Relaxed crystal structures

KAg3Se2 (C2/m), relaxed in HSE06:
{"group": "C2/m", "cell": {"a": 16.776, "b": 4.413, "c": 8.987, "beta": 116.22}, "sites": [["K", "4i", 0.1346, 0, 0.0516], ["Ag", "4i", 0.0564, 0, 0.3984], ["Ag", "4i", 0.3142, 0, 0.5664], ["Ag", "4i", 0.4031, 0, 0.3487], ["Se", "4i", 0.2032, 0, 0.6992], ["Se", "4i", 0.4881, 0, 0.7866]]}

KAg (Fm-3m), relaxed in HSE06:
{"group": "Fm-3m", "cell": {"a": 7.09}, "sites": [["K", "4a", 0, 0, 0], ["Ag", "4b", 0.5, 0.5, 0.5]]}

TlAgSe (Pnma), relaxed in HSE06:
{"group": "Pnma", "cell": {"a": 8.354, "b": 4.665, "c": 7.724}, "sites": [["Tl", "4c", 0.0075, 0.25, 0.6844], ["Ag", "4c", 0.1716, 0.25, 0.0871], ["Se", "4c", 0.3127, 0.25, 0.4014]]}

KTlSe (P4/nmm), relaxed in HSE06:
{"group": "P4/nmm", "origin": 2, "cell": {"a": 5.302, "c": 7.407}, "sites": [["K", "2a", 0.75, 0.25, 0], ["Tl", "2c", 0.25, 0.25, 0.632], ["Se", "2c", 0.25, 0.25, 0.2608]]}

AgAuSe (Cmcm), relaxed in HSE06:
{"group": "Cmcm", "cell": {"a": 4.712, "b": 8.171, "c": 7.755}, "sites": [["Au", "4a", 0, 0, 0], ["Ag", "4c", 0, 0.4752, 0.25], ["Se", "4c", 0, 0.8186, 0.25]]}

Ag4SeS (P21/m), relaxed in HSE06:
{"group": "P2_1/m", "cell": {"a": 4.419, "b": 8.011, "c": 7.962, "beta": 93.1}, "sites": [["Ag", "2a", 0, 0, 0], ["Ag", "2d", 0.5, 0, 0.5], ["Ag", "2e", 0.1238, 0.25, 0.7092], ["Ag", "2e", 0.7309, 0.25, 0.2415], ["Se", "2e", 0.6835, 0.25, 0.909], ["S", "2e", 0.2453, 0.25, 0.4078]]}

AgAuSe (Cmme), relaxed in HSE06:
{"group": "Cmme", "cell": {"a": 7.972, "b": 8.696, "c": 4.863}, "sites": [["Ag", "4c", 0, 0, 0], ["Au", "4e", 0.25, 0.25, 0], ["Se", "4g", 0, 0.25, 0.2966]]}

AgCuSe (Cmme), relaxed in HSE06:
{"group": "Cmme", "cell": {"a": 7.329, "b": 8.632, "c": 4.628}, "sites": [["Ag", "4c", 0, 0, 0], ["Cu", "4e", 0.25, 0.25, 0], ["Se", "4g", 0, 0.25, 0.3013]]}

AgAuSe (Fmmm), relaxed in HSE06:
{"group": "Fmmm", "cell": {"a": 7.959, "b": 8.691, "c": 14.291}, "sites": [["Ag", "8c", 0, 0.25, 0.25], ["Au", "8d", 0.25, 0, 0.25], ["Se", "8i", 0, 0, 0.1492]]}

Ag3AuSe2 (Cmme), relaxed in HSE06:
{"group": "Cmme", "cell": {"a": 8.223, "b": 8.599, "c": 9.422}, "sites": [["Ag", "4c", 0, 0, 0], ["Au", "4e", 0.25, 0.25, 0], ["Ag", "4d", 0, 0, 0.5], ["Ag", "4f", 0.25, 0.25, 0.5], ["Se", "4g", 0, 0.25, 0.1487], ["Se", "4g", 0, 0.25, 0.6512]]}
